Relaxed surfaces of ZrTi2Ga4 (I4/mmm)

Miller indices refer to the conventional cell with roughly a = 6.5 Å, c = 5.4 Å. A slab's termination, or an adsorbate's site, needn't be the most stable one. Unless it was free, the lattice is the bulk crystal's, which may come from another functional.

A (101) slab with F added as an adsorbate (1 F, 8 Ga, 4 Ti and 2 Zr atoms), relaxed in RPBE with the first 7 atoms held:
15
Lattice="5.4389 0 0 -1.4037 5.2546 0 0 0 21.8192" pbc="T T F"
Ga 1.622 0.406 6.301
Ga 4.061 3.583 6.301
Ti 4.23 0.928 6.502
Zr 1.41 3.094 7.434
Ti -1.319 5.189 8.618
Ga 2.82 0.359 8.814
Ga 4.416 2.438 8.814
Ga 1.215 1.625 10.473
Ga 2.779 3.662 10.475
Ti 0.079 4.117 10.724
Zr 4.184 0.965 11.768
Ga 1.497 0.537 12.89
Ga 3.905 3.672 12.891
Ti 1.337 3.151 13.165
F 0.931 3.469 14.879

A (101) slab with F added as an adsorbate (1 F, 8 Ga, 4 Ti and 2 Zr atoms), relaxed in RPBE with the first 7 atoms held:
15
Lattice="5.4389 0 0 -1.4037 5.2546 0 0 0 21.8192" pbc="T T F"
Ga 1.622 0.406 6.301
Ga 4.061 3.583 6.301
Ti 4.23 0.928 6.502
Zr 1.41 3.094 7.434
Ti -1.319 5.189 8.618
Ga 2.82 0.359 8.814
Ga 4.416 2.438 8.814
Ga 2.739 3.689 10.337
Ga 1.164 1.64 10.465
Ti 0.002 4.129 10.831
Zr 4.121 0.847 11.813
Ti 1.99 3.21 12.808
Ga 1.419 0.59 12.951
Ga -0.655 3.097 13.281
F 2.586 4.842 13.722

A (101) slab (8 Ga, 4 Ti and 2 Zr atoms), relaxed in RPBE with the first 7 atoms held:
14
Lattice="5.4389 0 0 -1.4037 5.2546 0 0 0 21.8192" pbc="T T F"
Ga 1.622 0.406 6.301
Ga 4.061 3.583 6.301
Ti 4.23 0.928 6.502
Zr 1.41 3.094 7.434
Ti -1.319 5.189 8.618
Ga 2.82 0.359 8.814
Ga 4.416 2.438 8.814
Ga 1.201 1.602 10.502
Ga 2.799 3.681 10.503
Ti 0.098 4.102 10.701
Zr 4.212 0.943 11.887
Ti 1.38 3.118 12.812
Ga 1.555 0.462 13.015
Ga 3.992 3.635 13.016
